Relaxed structures from a DFT study of SiH3SiH2 adsorbed on Si-terminated CoSi2(111) precovered with 5.4 SiCl per nm²

They can include metastable forms and reference structures, such as a clean host or a free molecule. Learned potentials proposed many of the starting structures, and made any amorphous part.

A slab (Cl6Co36H5Si80), relaxed in rev-vdW-DF2 with the first 54 atoms held:
127
Lattice="11.3475 0 0 -5.6737 9.8272 0 0 0 27.5" pbc="T T F"
Si 0 2.184 6
Si 3.783 2.184 6
Si 7.565 2.184 6
Si -1.891 5.46 6
Si 1.891 5.46 6
Si 5.674 5.46 6
Si -3.782 8.735 6
Si 0 8.735 6
Si 3.783 8.735 6
Co 1.891 1.092 6.772
Co 5.674 1.092 6.772
Co 9.456 1.092 6.772
Co 0 4.368 6.772
Co 3.783 4.368 6.772
Co 7.565 4.368 6.772
Co -1.891 7.643 6.772
Co 1.891 7.643 6.772
Co 5.674 7.643 6.772
Si 0 0 7.544
Si 3.783 0 7.544
Si 7.565 0 7.544
Si -1.891 3.276 7.544
Si 1.891 3.276 7.544
Si 5.674 3.276 7.544
Si -3.783 6.552 7.544
Si 0 6.552 7.544
Si 3.783 6.552 7.544
Si 1.891 1.092 9.088
Si 5.674 1.092 9.088
Si 9.456 1.092 9.088
Si 0 4.368 9.088
Si 3.783 4.368 9.088
Si 7.565 4.368 9.088
Si -1.891 7.643 9.088
Si 1.891 7.643 9.088
Si 5.674 7.643 9.088
Co 0 0 9.861
Co 3.783 0 9.861
Co 7.565 0 9.861
Co -1.891 3.276 9.861
Co 1.891 3.276 9.861
Co 5.674 3.276 9.861
Co -3.783 6.552 9.861
Co 0 6.552 9.861
Co 3.783 6.552 9.861
Si 0 2.184 10.633
Si 3.783 2.184 10.633
Si 7.565 2.184 10.633
Si -1.891 5.46 10.633
Si 1.891 5.46 10.633
Si 5.674 5.46 10.633
Si -3.782 8.735 10.633
Si 0 8.735 10.633
Si 3.783 8.735 10.633
Si 3.78 0.007 12.173
Si 7.566 0.008 12.171
Si 11.34 0 12.168
Si 1.891 3.275 12.174
Si 5.667 3.274 12.178
Si 9.45 3.269 12.177
Si -0.002 6.553 12.183
Si 3.787 6.554 12.175
Si 7.555 6.554 12.177
Co -0.005 2.177 12.948
Co -1.903 5.455 12.931
Co 1.898 5.464 12.95
Co -3.791 8.741 12.942
Co 3.781 2.184 12.974
Co 7.561 2.186 12.969
Co 5.673 5.457 12.965
Co 0.003 8.744 12.951
Co 3.779 8.739 12.965
Si 1.883 1.093 13.714
Si 5.67 1.094 13.733
Si 9.451 1.093 13.727
Si -0.006 4.372 13.697
Si 3.779 4.37 13.726
Si 7.561 4.37 13.732
Si -1.898 7.644 13.694
Si 1.889 7.648 13.721
Si 5.666 7.648 13.717
Si -0.017 2.193 15.217
Si 3.751 2.181 15.243
Si 7.562 2.202 15.243
Si -1.912 5.463 15.209
Si 1.866 5.475 15.225
Si 5.681 5.47 15.24
Si -3.8 8.738 15.211
Si -0.014 8.731 15.225
Si 3.769 8.746 15.236
Co -0.025 4.388 16.024
Co -1.909 7.638 16.017
Co 1.858 1.089 16.106
Co 5.662 1.095 16.128
Co 9.437 1.122 16.135
Co 3.767 4.38 16.117
Co 1.867 7.648 16.114
Co 5.672 7.638 16.115
Co 7.56 4.379 16.153
Si -1.858 3.314 16.644
Si -0.051 6.543 16.647
Si -3.753 6.581 16.647
Si 0.014 0.023 16.683
Si 7.51 0.026 16.697
Si 1.789 3.329 16.722
Si 5.697 3.305 16.675
Si 3.766 6.512 16.689
Si -1.915 9.734 16.723
Si 9.438 0.349 18.234
Si 2.497 1.466 18.197
Si 4.992 1.458 18.22
Si 3.753 3.63 18.214
Si 2.511 8.008 18.22
Si 5.024 8.013 18.22
Si 7.673 4.326 18.51
H 7.498 2.921 19.029
H 6.513 5.059 19.131
H -1.303 6.404 19.382
H -0.703 4.095 19.847
Si -1.83 5.075 19.818
Cl 5.652 0.937 20.099
Cl 1.749 1.061 20.069
Cl 9.48 1.111 20.147
Cl 3.684 4.474 20.09
Cl 1.735 7.548 20.069
Cl 5.78 7.647 20.101
H -2.379 5.212 21.206

A slab (Cl6Co36H5Si80), relaxed in rev-vdW-DF2 with the first 54 atoms held:
127
Lattice="11.3475 0 0 -5.6737 9.8272 0 0 0 27.5" pbc="T T F"
Si 0 2.184 6
Si 3.783 2.184 6
Si 7.565 2.184 6
Si -1.891 5.46 6
Si 1.891 5.46 6
Si 5.674 5.46 6
Si -3.782 8.735 6
Si 0 8.735 6
Si 3.783 8.735 6
Co 1.891 1.092 6.772
Co 5.674 1.092 6.772
Co 9.456 1.092 6.772
Co 0 4.368 6.772
Co 3.783 4.368 6.772
Co 7.565 4.368 6.772
Co -1.891 7.643 6.772
Co 1.891 7.643 6.772
Co 5.674 7.643 6.772
Si 0 0 7.544
Si 3.783 0 7.544
Si 7.565 0 7.544
Si -1.891 3.276 7.544
Si 1.891 3.276 7.544
Si 5.674 3.276 7.544
Si -3.783 6.552 7.544
Si 0 6.552 7.544
Si 3.783 6.552 7.544
Si 1.891 1.092 9.088
Si 5.674 1.092 9.088
Si 9.456 1.092 9.088
Si 0 4.368 9.088
Si 3.783 4.368 9.088
Si 7.565 4.368 9.088
Si -1.891 7.643 9.088
Si 1.891 7.643 9.088
Si 5.674 7.643 9.088
Co 0 0 9.861
Co 3.783 0 9.861
Co 7.565 0 9.861
Co -1.891 3.276 9.861
Co 1.891 3.276 9.861
Co 5.674 3.276 9.861
Co -3.783 6.552 9.861
Co 0 6.552 9.861
Co 3.783 6.552 9.861
Si 0 2.184 10.633
Si 3.783 2.184 10.633
Si 7.565 2.184 10.633
Si -1.891 5.46 10.633
Si 1.891 5.46 10.633
Si 5.674 5.46 10.633
Si -3.782 8.735 10.633
Si 0 8.735 10.633
Si 3.783 8.735 10.633
Si 11.342 0.004 12.178
Si 1.882 3.275 12.172
Si 5.671 3.281 12.182
Si 9.456 3.273 12.175
Si -3.78 6.561 12.176
Si -0.003 6.562 12.169
Si 3.774 6.559 12.178
Si -1.899 9.821 12.171
Si 1.896 9.82 12.176
Co 3.776 2.176 12.943
Co 7.565 2.176 12.948
Co -1.885 5.464 12.94
Co 1.879 5.467 12.944
Co 5.671 5.48 12.937
Co -0.003 2.181 12.973
Co -3.791 8.738 12.971
Co -0.001 8.739 12.965
Co 3.787 8.731 12.981
Si 1.887 1.096 13.73
Si 5.667 1.095 13.718
Si 9.451 1.09 13.729
Si -0.006 4.369 13.717
Si 3.777 4.374 13.684
Si 7.558 4.373 13.693
Si -1.894 7.646 13.715
Si 1.884 7.647 13.729
Si 5.67 7.645 13.749
Si -0.016 2.202 15.245
Si 3.776 2.204 15.218
Si 7.538 2.2 15.222
Si -1.901 5.463 15.206
Si 1.867 5.461 15.211
Si 5.654 5.477 15.22
Si -3.801 8.733 15.244
Si -0.01 8.747 15.233
Si 3.778 8.705 15.264
Co 3.774 4.385 15.989
Co 7.54 4.382 16.014
Co 1.883 1.106 16.124
Co 5.656 1.121 16.112
Co 9.431 1.087 16.113
Co -0.018 4.382 16.116
Co -1.915 7.647 16.107
Co 1.884 7.64 16.13
Co 5.682 7.635 16.191
Si 5.651 3.336 16.641
Si 7.576 6.508 16.629
Si 3.732 0.038 16.683
Si 7.581 0.034 16.686
Si 1.976 3.349 16.734
Si 9.35 3.333 16.722
Si -0.021 6.514 16.681
Si 3.743 6.5 16.722
Si 5.665 9.794 16.688
Si 5.653 0.383 18.212
Si 1.225 1.493 18.212
Si 10.064 1.482 18.205
Si -0.024 3.641 18.204
Si -1.28 8.034 18.208
Si 1.208 8.029 18.222
H 3.938 6.539 18.445
Si 5.457 7.212 18.411
H 5.116 8.341 19.34
H 5.423 4.218 19.439
H 7.676 5.103 19.655
Si 6.229 5.428 19.784
Cl 1.936 1.026 20.09
Cl 9.307 1.084 20.081
Cl 5.631 1.24 20.086
Cl -0.063 4.505 20.075
Cl -2.062 7.647 20.081
Cl 1.907 7.606 20.119
H 5.918 5.847 21.186

A slab (Cl6Co36H5Si80), relaxed in rev-vdW-DF2 with the first 54 atoms held:
127
Lattice="11.3475 0 0 -5.6737 9.8272 0 0 0 27.5" pbc="T T F"
Si 0 2.184 6
Si 3.783 2.184 6
Si 7.565 2.184 6
Si -1.891 5.46 6
Si 1.891 5.46 6
Si 5.674 5.46 6
Si -3.782 8.735 6
Si 0 8.735 6
Si 3.783 8.735 6
Co 1.891 1.092 6.772
Co 5.674 1.092 6.772
Co 9.456 1.092 6.772
Co 0 4.368 6.772
Co 3.783 4.368 6.772
Co 7.565 4.368 6.772
Co -1.891 7.643 6.772
Co 1.891 7.643 6.772
Co 5.674 7.643 6.772
Si 0 0 7.544
Si 3.783 0 7.544
Si 7.565 0 7.544
Si -1.891 3.276 7.544
Si 1.891 3.276 7.544
Si 5.674 3.276 7.544
Si -3.783 6.552 7.544
Si 0 6.552 7.544
Si 3.783 6.552 7.544
Si 1.891 1.092 9.088
Si 5.674 1.092 9.088
Si 9.456 1.092 9.088
Si 0 4.368 9.088
Si 3.783 4.368 9.088
Si 7.565 4.368 9.088
Si -1.891 7.643 9.088
Si 1.891 7.643 9.088
Si 5.674 7.643 9.088
Co 0 0 9.861
Co 3.783 0 9.861
Co 7.565 0 9.861
Co -1.891 3.276 9.861
Co 1.891 3.276 9.861
Co 5.674 3.276 9.861
Co -3.783 6.552 9.861
Co 0 6.552 9.861
Co 3.783 6.552 9.861
Si 0 2.184 10.633
Si 3.783 2.184 10.633
Si 7.565 2.184 10.633
Si -1.891 5.46 10.633
Si 1.891 5.46 10.633
Si 5.674 5.46 10.633
Si -3.782 8.735 10.633
Si 0 8.735 10.633
Si 3.783 8.735 10.633
Si 7.562 0.015 12.184
Si -1.888 3.284 12.175
Si 1.884 3.286 12.166
Si 5.667 3.285 12.175
Si -0.023 6.541 12.175
Si 3.786 6.544 12.172
Si -3.781 6.551 12.177
Si -5.674 9.826 12.172
Si -1.896 9.819 12.172
Co 0.005 2.194 12.946
Co 3.77 2.183 12.929
Co -0.003 8.729 12.945
Co 3.78 8.724 12.938
Co 7.562 2.216 12.958
Co -1.913 5.448 13.008
Co 1.884 5.466 12.953
Co 5.679 5.462 12.973
Co -3.782 8.73 12.97
Si 1.882 1.091 13.71
Si 5.674 1.099 13.693
Si 9.451 1.094 13.677
Si -0.001 4.372 13.724
Si 3.77 4.37 13.696
Si -1.893 7.639 13.731
Si 1.888 7.645 13.715
Si 5.668 7.65 13.722
Si 7.548 4.373 13.782
Si 0.001 2.186 15.215
Si 3.752 2.173 15.184
Si 1.873 5.474 15.22
Si 5.652 5.467 15.241
Si 0.011 8.744 15.217
Si -3.786 8.757 15.236
Si 3.762 8.757 15.213
Si 7.581 2.227 15.255
Si -1.924 5.392 15.299
Co 5.678 1.098 16.012
Co 9.447 1.103 15.973
Co 1.891 1.097 16.116
Co 0.001 4.363 16.113
Co 3.766 4.371 16.071
Co -1.879 7.639 16.107
Co 1.888 7.668 16.115
Co 5.654 7.666 16.116
Co 7.459 4.386 16.29
Si 7.571 0.056 16.642
Si 5.57 3.197 16.584
Si 3.869 0.053 16.715
Si 11.242 0.073 16.722
Si 1.889 3.232 16.67
Si -3.79 6.569 16.666
Si -0.034 6.576 16.678
Si 3.812 6.588 16.683
Si -1.842 3.209 16.778
H 6.821 4.426 17.761
Si 1.89 0.358 18.203
Si 0.666 4.736 18.213
Si 3.159 4.746 18.186
Si 1.89 6.917 18.212
Si -2.51 8.042 18.203
Si 6.31 8.047 18.21
Si 8.24 3.863 18.567
H -2.751 5.107 19.311
H 8.109 0.905 19.668
H 5.913 1.945 19.791
Si 7.376 2.172 19.958
Cl 3.978 4.308 20.03
Cl 1.944 1.212 20.077
Cl 0.035 4.283 20.13
Cl 5.619 7.551 20.087
Cl -1.743 7.673 20.083
Cl 1.927 7.761 20.09
H 7.666 2.606 21.359
